Relaxed point defects in Zr2N4ZnLi2 (Pm)

Each is one defect in a periodic cell, named by the atoms that it adds and removes. Nearby atoms may have rearranged, and its site needn't be the most stable one. Unless it was free, the lattice is the bulk crystal's, which may come from another functional.

N in place of one Li atom (Li15N33Zn8Zr16, charge -3, atomic moments summing to 0.8 μB), loosely relaxed in r2SCAN:
72
Lattice="-5.7214 -6.4858 5.3117 5.7214 -6.4858 -5.3117 5.8383 -6.4858 5.3489" pbc="T T T"
Zn 7.362 -9.704 -2.454
Li 5.047 -8.007 -2.382
N 3.861 -6.487 -1.457
N 3.916 -9.698 -1.381
N 6.811 -8.042 -1.39
Zr 8.629 -11.334 -0.25
Zr 2.939 -8.122 -0.341
Zr 2.939 -4.854 -0.341
Zr 5.773 -9.679 -0.128
Zr 0.016 -9.753 -0.004
Zr -0.009 -6.488 0.047
Zr 0.015 -3.221 -0.004
Zr 2.954 -11.45 0.055
Zr 5.681 -12.975 0.18
N 1.622 -12.965 0.914
N 1.956 -6.487 0.936
N 7.684 -12.973 1
N 4.834 -11 1.008
N 1.955 -9.715 0.959
N 7.756 -9.731 0.983
N -1.018 -8.142 1.047
N 4.729 -8.038 0.962
N -1.016 -4.832 1.047
N 1.955 -3.258 0.959
N 4.035 -12.999 1.467
Li 3.751 -6.488 1.829
Li 9.493 -12.973 1.909
Li -2.012 -9.781 1.946
Li 3.862 -9.587 1.908
Li -1.99 -6.487 1.943
Li -2.012 -3.195 1.945
Zn 7.189 -16.227 2.81
Zn 2.092 -12.976 2.818
Zn 7.188 -9.719 2.812
Li 4.791 -14.355 2.91
Zn 7.258 -12.973 2.874
Li 4.788 -11.606 2.899
Li -0.674 -11.454 2.929
Zn 1.641 -9.756 2.857
Zn 1.545 -6.487 2.851
Li 4.959 -8.057 3.014
Li -0.846 -8.107 3.083
Li -0.846 -4.868 3.083
N 3.858 -16.22 3.923
N 1.089 -11.418 3.924
N -1.804 -9.763 3.932
N 3.858 -9.726 3.923
N 0.968 -8.12 3.95
N 3.813 -6.487 3.878
N 6.726 -14.596 3.976
N 6.726 -11.351 3.976
N 6.718 -8.131 3.974
N -1.902 -6.488 3.957
N 0.967 -4.853 3.95
N 3.942 -12.974 4.184
Zr 2.908 -8.127 5.062
Zr 2.984 -14.608 5.157
Zr 2.987 -11.338 5.155
Zr 0.052 -9.784 5.18
Zr 0.123 -12.977 5.313
Zr 5.74 -6.489 5.264
Zr -2.767 -8.01 5.37
N 4.738 -17.83 6.309
N -0.992 -11.425 6.272
N 2.036 -9.73 6.293
N -0.878 -8.465 6.324
N 4.738 -8.117 6.309
N 2.001 -12.973 6.355
Li -1.86 -9.876 7.219
Zn 1.671 -12.973 8.268
Li -0.762 -11.404 8.325
N 0.996 -11.328 9.284

N in place of one Zn atom (Li16N33Zn7Zr16, charge +1), loosely relaxed in r2SCAN:
72
Lattice="-5.7214 -6.4858 5.3117 5.7214 -6.4858 -5.3117 5.8383 -6.4858 5.3489" pbc="T T T"
Li 3.701 -6.486 -3.403
Zn 7.223 -9.714 -2.473
Li 4.989 -8.08 -2.313
N 3.866 -9.742 -1.412
N 3.884 -6.486 -1.374
N 6.678 -8.205 -1.24
Zr 2.99 -11.243 -0.389
Zr 8.636 -11.311 -0.223
Zr 2.927 -8.073 -0.232
Zr 2.927 -4.901 -0.232
Zr 5.751 -12.972 0.035
Zr 0.011 -9.744 0.03
Zr -0.014 -6.487 0.014
Zr 0.01 -3.227 0.029
Zr 5.816 -9.692 0.088
N 7.708 -12.972 0.973
N -1.047 -11.369 0.973
N 4.679 -11.375 1.02
N 1.966 -9.789 0.956
N 7.756 -9.746 1.002
N -1.021 -8.12 1.003
N 4.743 -8.118 1.022
N 1.999 -6.486 0.963
N -1.021 -4.852 1.002
N 1.967 -3.183 0.955
N -1.047 -1.603 0.973
N 1.818 -12.972 1.265
Li 3.742 -9.769 1.926
Li -1.998 -9.724 1.893
Li -2.01 -6.486 1.896
Li 3.836 -6.486 1.919
Li -1.998 -3.249 1.892
Li 3.869 -12.972 2.056
N 1.804 -12.971 2.404
Zn 1.501 -9.745 2.84
Zn 1.522 -6.486 2.827
Zn 7.315 -16.2 2.871
Zn 7.278 -12.972 2.852
Zn 7.314 -9.743 2.871
Li -0.732 -11.378 2.998
Li 4.991 -8.18 3.008
Li -0.73 -8.106 2.988
Li -0.73 -4.866 2.987
Li 5.032 -14.63 3.06
Li 5.032 -11.314 3.06
N -1.855 -9.716 3.901
N -1.857 -6.486 3.939
N 3.961 -6.486 3.944
N 3.934 -16.216 3.952
N 6.796 -14.603 3.999
N 4.049 -12.972 4.013
N 6.796 -11.34 4
N 3.934 -9.728 3.952
N 1.004 -8.095 3.962
N 6.787 -8.077 3.991
N 1.004 -4.877 3.962
N 0.956 -11.253 4.073
Zr -2.731 -8.214 4.922
Zr 2.969 -14.581 5.017
Zr 2.969 -11.362 5.017
Zr 2.915 -8.147 5.089
Zr 0.124 -12.973 5.239
Zr 5.607 -6.487 5.153
Zr 0.095 -9.765 5.4
N 2.032 -12.971 6.253
N -0.978 -11.34 6.333
N 2.034 -9.712 6.313
N -1.042 -8.083 6.332
Li -1.979 -9.689 7.238
Zn 1.566 -12.972 8.114
Li -0.73 -11.278 8.32
N 1.065 -11.381 9.304

N in place of one Zn atom (Li16N33Zn7Zr16, charge +3), loosely relaxed in r2SCAN:
72
Lattice="-5.7214 -6.4858 5.3117 5.7214 -6.4858 -5.3117 5.8383 -6.4858 5.3489" pbc="T T T"
Zn 7.244 -9.616 -2.52
Li 4.945 -8.032 -2.344
N 3.922 -6.487 -1.371
N 3.936 -9.77 -1.346
Zr 2.913 -11.271 -0.323
Zr 8.659 -11.308 -0.261
Zr 2.921 -8.073 -0.281
Zr 2.92 -4.901 -0.281
Zr 0.023 -9.747 0.013
Zr 0.016 -6.488 -0.001
Zr 0.022 -3.224 0.013
Zr 5.724 -9.833 0.096
N 7.682 -12.973 0.927
N 1.971 -9.727 0.924
N 7.714 -9.684 0.923
N 1.971 -3.245 0.925
N 4.726 -11.349 1.04
N -1.038 -8.11 0.997
N 4.799 -8.108 0.987
N 2.016 -6.487 0.953
N -1.037 -4.864 0.997
N 1.746 -12.973 1.515
Li 9.47 -12.973 1.939
Li -2.021 -9.736 1.915
Li 3.751 -9.709 1.943
Li 3.782 -6.486 1.949
Li -2.021 -3.238 1.916
Li -2.003 -6.487 1.955
Li 3.693 -12.965 2.095
Zn 7.239 -16.224 2.801
N 1.389 -12.972 2.769
Zn 7.214 -12.973 2.801
Zn 1.521 -9.846 2.789
Zn 7.242 -9.721 2.802
Zn 1.473 -6.487 2.8
Li -0.779 -11.427 2.967
Li -0.769 -8.138 3.001
Li 5.011 -8.123 3.032
Li -0.768 -4.836 3.001
Li 5.021 -14.605 3.059
Li 5.023 -11.337 3.06
N 1.183 -14.123 3.534
N 1.183 -11.82 3.535
N 3.931 -16.2 3.943
N 3.935 -9.745 3.943
N 0.977 -8.175 3.931
N 0.976 -4.799 3.933
N 6.811 -14.613 3.963
N 4.104 -12.972 4.036
N 6.811 -11.333 3.963
N -1.788 -9.69 3.966
N 6.79 -8.085 4.015
N -1.876 -6.487 4.002
N 3.99 -6.487 3.985
Zr -2.81 -8.188 4.991
Zr 2.938 -8.154 5.05
Zr 3.076 -14.56 5.09
Zr 3.076 -11.383 5.089
Zr 0.026 -6.489 5.326
Zr 5.672 -6.487 5.297
Zr 0.074 -12.972 5.383
Zr 0.005 -9.624 5.406
N 1.993 -9.776 6.235
N 4.756 -17.827 6.331
N 2.027 -12.972 6.266
N -0.922 -11.35 6.299
N 4.756 -8.118 6.331
N -0.995 -8.112 6.352
Li -1.969 -9.748 7.255
Zn 1.563 -12.972 8.144
Li -0.712 -11.336 8.343
N 1.067 -11.375 9.327

N in place of one Zn atom (Li16N33Zn7Zr16, charge -1), loosely relaxed in r2SCAN:
72
Lattice="-5.7214 -6.4858 5.3117 5.7214 -6.4858 -5.3117 5.8383 -6.4858 5.3489" pbc="T T T"
Li 3.692 -6.487 -3.409
Zn 7.243 -9.714 -2.46
Li 5.126 -7.986 -2.388
N 3.841 -9.759 -1.391
N 3.919 -6.486 -1.395
N 6.704 -8.209 -1.212
Zr 2.956 -11.305 -0.338
Zr 2.945 -8.084 -0.255
Zr 2.945 -4.889 -0.25
Zr 8.685 -11.347 -0.248
Zr 0.003 -9.725 0.01
Zr -0.015 -6.486 0.029
Zr 0.002 -3.252 0.012
Zr 5.748 -12.97 0.08
Zr 5.834 -9.713 0.083
N 7.73 -12.973 0.985
N 4.707 -11.372 1.037
N 1.962 -9.783 0.964
N 7.755 -9.742 1.007
N -1.018 -8.115 1.015
N 4.74 -8.119 1.018
N 2.007 -6.487 0.963
N -1.018 -4.86 1.017
N 1.961 -3.191 0.965
N 1.92 -12.971 1.06
N 1.002 -12.975 1.888
Li 3.763 -9.765 1.922
Li -1.995 -9.737 1.904
Li -2.023 -6.487 1.913
Li 3.829 -6.488 1.909
Li -1.994 -3.234 1.906
Li 3.625 -12.971 2.075
Zn 1.518 -9.746 2.849
Zn 1.543 -6.488 2.847
Zn 7.309 -16.199 2.87
Zn 7.286 -12.972 2.858
Li -0.605 -11.465 2.929
Zn 7.31 -9.745 2.871
Li 5.019 -14.575 3.049
Li 5.02 -11.369 3.05
Li -0.747 -8.108 3.016
Li 4.981 -8.141 3.035
Li -0.748 -4.866 3.017
N 3.932 -16.196 3.938
N -1.881 -9.7 3.919
N 3.934 -9.748 3.938
N 3.918 -6.486 3.943
N 6.794 -14.589 3.995
N 4.035 -12.973 4.023
N 6.795 -11.356 3.996
N 0.997 -8.106 3.969
N 6.77 -8.118 3.968
N -1.821 -6.488 3.952
N 0.998 -4.869 3.967
N 0.985 -11.251 4.095
Zr 2.953 -14.582 5.031
Zr 2.955 -11.362 5.03
Zr -2.766 -8.157 4.975
Zr 2.966 -8.111 5.061
Zr 0.134 -12.969 5.248
Zr 5.783 -6.485 5.325
Zr 0.113 -9.752 5.394
N 4.77 -17.787 6.311
N 2.02 -12.972 6.282
N -0.982 -11.34 6.331
N 2.034 -9.716 6.318
N 4.769 -8.158 6.31
N -1.013 -8.088 6.346
Li -1.958 -9.693 7.234
Zn 1.51 -12.973 8.138
Li -0.741 -11.318 8.347
N 1.049 -11.341 9.278

N in place of one Zn atom (Li16N33Zn7Zr16, charge -3), loosely relaxed in r2SCAN:
72
Lattice="-5.7214 -6.4858 5.3117 5.7214 -6.4858 -5.3117 5.8383 -6.4858 5.3489" pbc="T T T"
Li 3.751 -6.455 -3.432
Li 4.965 -8.12 -2.365
N 3.793 -9.72 -1.459
N 3.938 -6.479 -1.427
N 6.633 -8.401 -1.312
Zr 2.948 -8.097 -0.256
Zr 2.966 -4.838 -0.3
Zr 2.92 -11.362 -0.247
Zr 8.7 -11.335 -0.248
Zr 0.059 -12.949 -0.016
Zr -0.019 -6.466 0.027
Zr 5.724 -12.973 0.07
Zr 5.811 -9.717 0.062
N 1.935 -12.951 0.711
N 1.958 -9.709 0.932
N 2.024 -6.457 0.936
N 1.971 -3.22 0.92
N 7.763 -12.96 0.983
N -1.028 -11.324 0.959
N 4.718 -11.324 1.006
N 7.761 -9.753 0.984
N -1.013 -8.099 0.999
N 4.731 -8.131 1.01
N -0.994 -4.825 1.022
N -1.019 -1.612 0.959
Li 3.867 -6.463 1.832
Li -1.99 -9.694 1.873
Li 3.78 -9.736 1.916
Li -2.037 -6.5 1.906
Li -1.968 -3.254 1.856
Li 2.864 -13.029 2.393
Zn 1.429 -3.513 2.71
Zn 1.499 -9.667 2.797
Zn 7.338 -9.714 2.849
Zn 1.639 -6.519 2.84
Zn 7.429 -16.193 2.892
Zn 7.327 -12.958 2.858
Li 5.015 -14.453 2.991
Li 5.006 -11.436 2.986
Li -0.661 -11.32 2.96
Li -0.749 -8.09 3.034
Li 4.963 -8.107 3.018
Li -0.811 -4.896 3.047
N 1.45 -13.677 3.539
N 3.954 -16.189 3.928
N -1.85 -9.718 3.882
N 3.971 -9.711 3.942
N 6.757 -8.095 3.92
N -1.751 -6.479 3.933
N 3.876 -6.47 3.884
N 6.789 -14.571 3.974
N 4.127 -12.895 4.031
N 6.811 -11.328 3.962
N 1.021 -11.112 4.045
N 1.023 -8.072 3.972
N 0.992 -4.923 3.974
Zr 2.915 -14.548 4.954
Zr 2.953 -11.337 4.986
Zr -2.783 -8.057 5.035
Zr 0.148 -12.984 5.086
Zr 2.971 -8.085 5.064
Zr 5.825 -16.176 5.302
Zr 5.83 -9.716 5.302
Zr 0.108 -9.755 5.392
N 2.019 -12.978 6.259
N -0.961 -11.325 6.301
N 2.066 -9.701 6.306
N -1.008 -8.089 6.324
Li -1.963 -9.657 7.229
Zn 1.456 -12.946 8.079
Li -0.751 -11.3 8.319
N 1.025 -11.328 9.237

N in place of one Zn atom (Li16N33Zn7Zr16, charge -5), loosely relaxed in r2SCAN:
72
Lattice="-5.7214 -6.4858 5.3117 5.7214 -6.4858 -5.3117 5.8383 -6.4858 5.3489" pbc="T T T"
Li 3.805 -6.471 -3.229
Zn 7.341 -9.822 -2.472
Li 5.177 -8.318 -2.512
N 3.904 -9.717 -1.433
N 3.563 -6.489 -1.336
N 6.815 -8.351 -1.231
Zr 2.939 -11.39 -0.329
Zr 8.723 -11.366 -0.233
Zr 2.953 -8.139 -0.222
Zr 2.957 -4.834 -0.226
Zr 5.767 -12.971 0.101
Zr 5.828 -9.702 0.078
Zr 0.012 -6.488 0.062
Zr 0.138 -12.971 0.598
N 2.164 -12.975 0.728
N 1.949 -9.776 0.95
N 1.949 -3.201 0.947
N 7.773 -12.972 1.013
N 4.751 -11.358 1.035
N 7.772 -9.742 1.025
N -1.008 -8.107 1.024
N 4.726 -8.15 0.974
N 1.967 -6.487 1.001
N -1.008 -4.866 1.023
Li 3.911 -6.487 1.785
Li 3.81 -9.79 1.894
Li -2.001 -9.66 1.889
Li -2.037 -6.489 1.926
Li -1.997 -3.313 1.887
Li 3.276 -12.982 2.209
N 0.042 -12.969 2.569
Li -0.526 -11.129 2.795
Zn 1.632 -9.631 2.845
Zn 7.353 -16.179 2.888
Zn 7.398 -12.975 2.924
Zn 7.345 -9.768 2.882
Zn 1.71 -6.487 2.92
Li 4.996 -14.507 3.034
Li 4.994 -11.442 3.033
Li -0.702 -8.081 3.031
Li -0.706 -4.895 3.032
Li 4.969 -8.094 3.058
N 3.941 -16.213 3.903
N -1.812 -9.743 3.88
N 3.938 -9.732 3.902
N 6.796 -8.131 3.942
N -1.696 -6.488 3.902
N 3.782 -6.487 3.851
N 6.749 -14.587 3.993
N 4.009 -12.973 4.026
N 6.75 -11.36 3.991
N 1.017 -8.093 4
N 1.016 -4.878 3.995
N 1.096 -11.104 4.081
Zr 0.093 -12.968 4.589
Zr -2.781 -8.07 4.977
Zr 2.943 -14.57 5.07
Zr 2.941 -11.375 5.07
Zr 3.002 -8.092 5.084
Zr 5.839 -16.207 5.293
Zr 5.839 -9.739 5.291
Zr 0.108 -9.76 5.392
N 2.027 -12.974 6.222
N 4.733 -17.668 6.278
N -0.996 -11.311 6.287
N 2.052 -9.716 6.34
N 4.737 -8.276 6.278
N -0.971 -8.101 6.347
Li -1.915 -9.67 7.206
Zn 1.374 -12.973 8.067
Li -0.75 -11.365 8.369
N 1.074 -11.331 9.256

N in place of one Zn atom (Li16N33Zn7Zr16, charge +2, atomic moments summing to 0.7 μB), loosely relaxed in r2SCAN:
72
Lattice="-5.7214 -6.4858 5.3117 5.7214 -6.4858 -5.3117 5.8383 -6.4858 5.3489" pbc="T T T"
Zn 7.2 -9.581 -2.523
Li 4.972 -8.017 -2.345
N 3.921 -6.486 -1.378
N 3.92 -9.777 -1.335
Zr 2.885 -11.3 -0.27
Zr 8.67 -11.313 -0.273
Zr 2.925 -8.079 -0.29
Zr 2.924 -4.89 -0.289
Zr 0.009 -9.741 0.009
Zr 0.01 -6.484 0.016
Zr 0.01 -3.238 0.009
Zr 11.435 -12.969 0.052
Zr 5.712 -9.837 0.086
N 7.692 -12.972 0.928
N 1.967 -9.712 0.931
N 7.714 -9.676 0.913
N 2.02 -6.485 0.948
N 1.965 -3.263 0.936
N -1.031 -8.106 1.003
N 4.806 -8.107 0.981
N -1.031 -4.867 1.006
N 4.739 -11.351 1.05
N 1.779 -12.973 1.4
Li 9.465 -12.972 1.942
Li -2.023 -9.732 1.917
Li -2.012 -6.487 1.95
Li 3.793 -6.486 1.925
Li -2.024 -3.24 1.917
Li 3.746 -9.702 1.956
Li 3.652 -12.971 2.106
N 1.39 -12.972 2.717
Zn 7.239 -16.239 2.795
Zn 7.209 -12.973 2.801
Zn 1.48 -9.879 2.784
Zn 7.241 -9.704 2.797
Zn 1.489 -6.486 2.802
Li -0.749 -11.441 2.968
Li -0.786 -8.131 3.017
Li 5.013 -8.107 3.039
Li -0.787 -4.843 3.021
Li 5.029 -14.601 3.057
Li 5.031 -11.344 3.058
N 1.218 -14.149 3.541
N 1.218 -11.795 3.541
N 0.978 -8.174 3.927
N 0.977 -4.801 3.934
N 3.96 -16.202 3.955
N 6.816 -14.615 3.958
N 4.121 -12.973 4.034
N 6.817 -11.33 3.956
N -1.801 -9.681 3.977
N 3.962 -9.743 3.954
N 6.78 -8.086 4.016
N -1.876 -6.489 4.012
N 3.971 -6.488 3.971
Zr -2.841 -8.164 5.044
Zr 2.944 -8.149 5.037
Zr 3.056 -14.548 5.064
Zr 3.06 -11.396 5.063
Zr 0.032 -6.492 5.334
Zr 0.082 -12.972 5.351
Zr -0.006 -9.617 5.396
N 1.993 -9.786 6.224
N 4.752 -17.822 6.339
N 2.027 -12.972 6.277
N -0.914 -11.35 6.293
N 4.752 -8.122 6.337
N -0.986 -8.11 6.362
Li -1.976 -9.758 7.27
Zn 1.556 -12.973 8.151
Li -0.708 -11.353 8.352
N 1.061 -11.372 9.325

N in place of one Zn atom (Li16N33Zn7Zr16, charge -2, atomic moments summing to 0.7 μB), loosely relaxed in r2SCAN:
72
Lattice="-5.7214 -6.4858 5.3117 5.7214 -6.4858 -5.3117 5.8383 -6.4858 5.3489" pbc="T T T"
Li 3.659 -6.489 -3.395
Zn 7.253 -9.719 -2.453
Li 5.392 -7.8 -2.547
N 3.837 -9.766 -1.357
N 3.963 -6.486 -1.397
N 6.73 -8.222 -1.179
Zr 2.918 -11.334 -0.286
Zr 8.677 -11.347 -0.253
Zr 2.968 -8.1 -0.302
Zr 2.966 -4.875 -0.302
Zr -0.006 -9.721 0.023
Zr -0.006 -3.252 0.023
Zr 5.722 -12.973 0.094
Zr 5.814 -9.713 0.062
Zr -0.002 -6.486 0.054
N 1.956 -12.969 0.956
N 7.716 -12.972 0.986
N 1.945 -9.761 0.966
N 7.754 -9.758 1.009
N -1.013 -8.118 1.039
N 4.736 -8.112 1.016
N 2.003 -6.486 0.95
N -1.012 -4.856 1.04
N 1.945 -3.21 0.967
N 4.708 -11.367 1.053
N 0.976 -12.977 1.864
Li 3.758 -9.751 1.913
Li -2.018 -6.487 1.935
Li 3.802 -6.487 1.891
Li -1.979 -9.803 1.952
Li -1.978 -3.169 1.953
Li 3.518 -12.972 2.125
Zn 7.232 -12.973 2.845
Li -0.338 -11.655 2.77
Zn 1.543 -6.486 2.842
Zn 7.301 -16.204 2.865
Zn 1.531 -9.742 2.858
Zn 7.301 -9.742 2.865
Li -0.775 -8.117 3.043
Li 4.97 -8.134 3.031
Li -0.776 -4.856 3.044
Li 4.992 -14.57 3.062
Li 4.992 -11.375 3.063
N 3.919 -16.203 3.933
N 3.919 -9.742 3.933
N 3.892 -6.487 3.926
N 6.787 -14.589 3.99
N 6.787 -11.356 3.99
N -1.884 -9.693 3.954
N 0.981 -8.102 3.973
N 6.758 -8.124 3.957
N -1.834 -6.487 3.967
N 0.98 -4.871 3.974
N 4.033 -12.973 4.052
N 1.008 -11.239 4.133
Zr 2.952 -14.587 5.049
Zr 2.953 -11.358 5.049
Zr -2.802 -8.128 5.025
Zr 2.955 -8.112 5.058
Zr 0.14 -12.974 5.248
Zr 5.815 -6.485 5.335
Zr 0.094 -9.744 5.374
N 4.746 -17.788 6.288
N 2.035 -12.972 6.3
N -0.985 -11.347 6.327
N 2.033 -9.702 6.32
N 4.745 -8.157 6.287
N -1.015 -8.093 6.365
Li -1.963 -9.708 7.224
Zn 1.507 -12.972 8.142
Li -0.752 -11.325 8.342
N 1.036 -11.334 9.266

N in place of one Zn atom (Li16N33Zn7Zr16, charge -4, atomic moments summing to 0.7 μB), loosely relaxed in r2SCAN:
72
Lattice="-5.7214 -6.4858 5.3117 5.7214 -6.4858 -5.3117 5.8383 -6.4858 5.3489" pbc="T T T"
Li 3.757 -6.48 -3.314
Zn 7.316 -9.805 -2.473
Li 5.167 -8.299 -2.488
N 3.878 -9.737 -1.427
N 3.662 -6.488 -1.368
N 6.794 -8.335 -1.221
Zr 2.934 -11.383 -0.304
Zr 8.716 -11.362 -0.241
Zr 2.954 -8.14 -0.235
Zr 2.955 -4.834 -0.237
Zr 5.771 -12.972 0.085
Zr 5.836 -9.709 0.09
Zr 0.011 -6.487 0.059
Zr 0.131 -12.973 0.443
N 2.103 -12.973 0.812
N 7.77 -12.972 1.008
N 4.739 -11.371 1.045
N 1.954 -9.756 0.952
N 7.768 -9.742 1.028
N -1.014 -8.107 1.023
N 4.738 -8.139 0.97
N 1.987 -6.487 0.98
N -1.014 -4.867 1.023
N 1.954 -3.219 0.95
Li 3.908 -6.486 1.79
Li 3.801 -9.779 1.902
Li -2.003 -9.676 1.885
Li -2.048 -6.487 1.928
Li -2.001 -3.299 1.884
Li 3.517 -12.973 2.08
N 0.036 -12.971 2.576
Li -0.545 -11.155 2.821
Zn 1.6 -9.652 2.842
Zn 7.364 -16.203 2.898
Zn 7.378 -12.974 2.912
Zn 7.358 -9.743 2.895
Zn 1.697 -6.487 2.899
Li 5.011 -14.539 3.047
Li 5.01 -11.407 3.047
Li -0.727 -8.086 3.038
Li -0.728 -4.889 3.037
Li 4.972 -8.094 3.058
N 3.949 -16.213 3.911
N -1.842 -9.723 3.886
N 3.948 -9.732 3.911
N -1.732 -6.487 3.926
N 3.801 -6.487 3.862
N 6.765 -14.593 3.992
N 4.026 -12.973 4.02
N 6.765 -11.353 3.991
N 1.012 -8.092 3.992
N 6.781 -8.105 3.972
N 1.011 -4.881 3.99
N 1.074 -11.124 4.091
Zr 0.102 -12.972 4.698
Zr 2.949 -14.569 5.049
Zr 2.949 -11.376 5.049
Zr -2.788 -8.076 5.006
Zr 2.995 -8.096 5.074
Zr 5.833 -16.201 5.309
Zr 5.833 -9.743 5.309
Zr 0.114 -9.75 5.403
N 2.011 -12.973 6.214
N 4.739 -17.703 6.279
N -0.983 -11.321 6.282
N 2.048 -9.717 6.341
N 4.74 -8.242 6.279
N -0.983 -8.088 6.357
Li -1.922 -9.681 7.214
Zn 1.381 -12.973 8.061
Li -0.748 -11.365 8.369
N 1.06 -11.356 9.285

N in place of one Zr atom (Li16N33Zn8Zr15, charge +1), loosely relaxed in r2SCAN:
72
Lattice="-5.7214 -6.4858 5.3117 5.7214 -6.4858 -5.3117 5.8383 -6.4858 5.3489" pbc="T T T"
Zn 7.153 -9.69 -2.546
Li 4.969 -8.056 -2.266
N 3.92 -9.729 -1.386
N 3.874 -6.485 -1.43
N 6.726 -8.121 -1.336
Zr 8.607 -11.403 -0.381
Zr 2.86 -11.293 -0.366
Zr 2.928 -8.097 -0.298
Zr 2.928 -4.872 -0.298
Zr 5.774 -9.732 0.033
Zr 0.038 -6.485 0.068
N 0.064 -12.97 0.915
N 1.458 -12.972 0.941
N 7.763 -12.972 0.938
N -0.631 -11.8 0.931
N 7.773 -9.785 0.936
N 1.973 -9.733 0.922
N 1.957 -6.485 0.904
N 1.972 -3.237 0.922
N -0.63 -1.168 0.93
N 4.709 -11.358 1.027
N -1.027 -8.137 0.999
N 4.744 -8.102 0.995
N -1.027 -4.833 1
Li 3.77 -6.485 1.814
Li 3.838 -12.971 1.914
Li 9.533 -12.971 1.876
Li 3.765 -9.69 1.945
Li -2.058 -6.485 1.944
Li -2.083 -9.573 1.985
Li -2.085 -3.402 1.986
Zn 7.2 -16.117 2.745
Zn 7.201 -9.824 2.746
Zn 7.272 -12.971 2.812
Zn 1.433 -9.765 2.766
Zn 1.646 -6.485 2.828
Zn 1.719 -12.972 2.959
Li -0.752 -11.401 3.046
Li -0.735 -8.075 3.009
Li -0.735 -4.896 3.01
Li 4.96 -14.586 3.056
Li 4.96 -11.356 3.055
Li 5.004 -7.995 3.093
N 3.619 -6.485 3.729
N 3.804 -12.971 3.878
N -1.801 -9.727 3.925
N 6.859 -8.238 3.865
N 0.983 -8.128 3.946
N 0.983 -4.842 3.945
N 4.014 -16.27 4.019
N 6.751 -14.572 3.983
N 6.751 -11.37 3.983
N 1.005 -11.335 3.975
N 4.016 -9.672 4.018
N -1.837 -6.486 3.984
Zr -2.863 -8.164 4.945
Zr 2.887 -8.055 4.932
Zr 2.991 -14.627 5.101
Zr 2.993 -11.314 5.099
Zr 5.901 -16.279 5.237
Zr 5.901 -9.666 5.237
Zr 0.052 -9.725 5.345
Zr -0.023 -6.484 5.325
Zr 0.109 -12.97 5.36
N 2.051 -9.673 6.247
N 2.015 -12.97 6.317
N -0.978 -11.354 6.308
N -1.012 -8.098 6.338
Li -1.958 -9.765 7.257
Zn 1.467 -12.971 8.242
Li -0.718 -11.461 8.405
N 1.138 -11.218 9.176

N in place of one Zr atom (Li16N33Zn8Zr15, charge -1), loosely relaxed in r2SCAN:
72
Lattice="-5.7214 -6.4858 5.3117 5.7214 -6.4858 -5.3117 5.8383 -6.4858 5.3489" pbc="T T T"
Li 3.719 -6.273 -3.426
Zn 7.167 -9.736 -2.52
Li 4.882 -8.082 -2.115
N 3.911 -9.706 -1.395
N 6.716 -8.075 -1.402
N 3.858 -6.49 -1.442
Zr 2.807 -11.405 -0.252
Zr 2.883 -8.135 -0.27
Zr 2.98 -4.888 -0.303
Zr 8.714 -11.358 -0.244
Zr 5.714 -12.945 0.003
Zr 5.747 -9.755 -0.012
Zr -0.005 -6.594 0.04
N -0.317 -0.66 0.485
N 7.787 -13.025 0.938
N 1.96 -9.755 0.941
N 7.716 -9.703 0.893
N 1.97 -6.501 0.908
N 1.938 -3.261 0.932
N 2.168 -13.004 0.995
N 4.793 -11.346 1.045
N -1.067 -8.098 1.009
N 4.749 -8.101 1
N -1.004 -4.838 0.981
N -0.835 -1.452 1.149
Li 3.774 -6.519 1.822
Li -2.04 -9.656 1.935
Li -2.062 -6.491 1.935
Li -2.012 -3.334 1.923
Li 3.842 -13.018 1.962
Li 3.788 -9.708 1.954
Zn 7.227 -9.742 2.702
Zn 7.276 -16.17 2.795
Zn 7.325 -13.028 2.816
Zn 1.545 -12.934 2.781
Zn 1.418 -9.781 2.765
Zn 1.638 -6.384 2.82
Li 4.995 -11.412 3.021
Li -0.761 -11.307 3.02
Li -0.789 -8.092 3.028
Li -0.799 -4.892 3.025
Li 5.018 -14.63 3.057
Li 4.996 -8.009 3.113
N 3.623 -6.481 3.756
N 3.97 -16.227 3.945
N 6.794 -11.361 3.918
N 6.846 -8.229 3.894
N 0.968 -8.137 3.912
N 6.78 -14.57 3.97
N 3.984 -12.976 3.976
N 1.031 -11.363 3.95
N -1.749 -9.754 3.979
N 4.018 -9.683 4
N -1.796 -6.496 3.953
N 0.935 -4.842 3.952
Zr 2.788 -8.071 4.87
Zr 2.987 -14.603 5.042
Zr 3.002 -11.324 5.079
Zr 5.974 -9.899 5.13
Zr -2.877 -8.073 5.072
Zr 5.794 -16.389 5.337
Zr 0.009 -9.72 5.342
Zr 0.127 -12.991 5.353
N 2.006 -12.961 6.313
N -0.98 -11.375 6.316
N 2.074 -9.695 6.25
N 4.648 -17.683 6.406
N -0.926 -8.122 6.355
Li -1.961 -9.759 7.258
Zn 1.457 -12.971 8.255
Li -0.737 -11.458 8.395
N 1.11 -11.257 9.221
